Relaxed surfaces of Ti3B4In (P-6m2)

Miller indices refer to the conventional cell with roughly a = 3.0 Å, c = 11.1 Å. A slab's termination, or an adsorbate's site, needn't be the most stable one. Unless it was free, the lattice is the bulk crystal's, which may come from another functional.

A (0001) slab (4 B, 1 In and 3 Ti atoms), relaxed in r2SCAN with the first 4 atoms held:
8
Lattice="3.059 0 0 -1.5295 2.6492 0 0 0 23.3677" pbc="T T F"
Ti 0 0 9.76
B 1.53 0.883 11.267
B 0 1.766 11.276
Ti 0 0 12.889
In 0 1.766 7.34
B 1.53 0.883 14.508
B 0 1.766 14.508
Ti 0 0 16.023
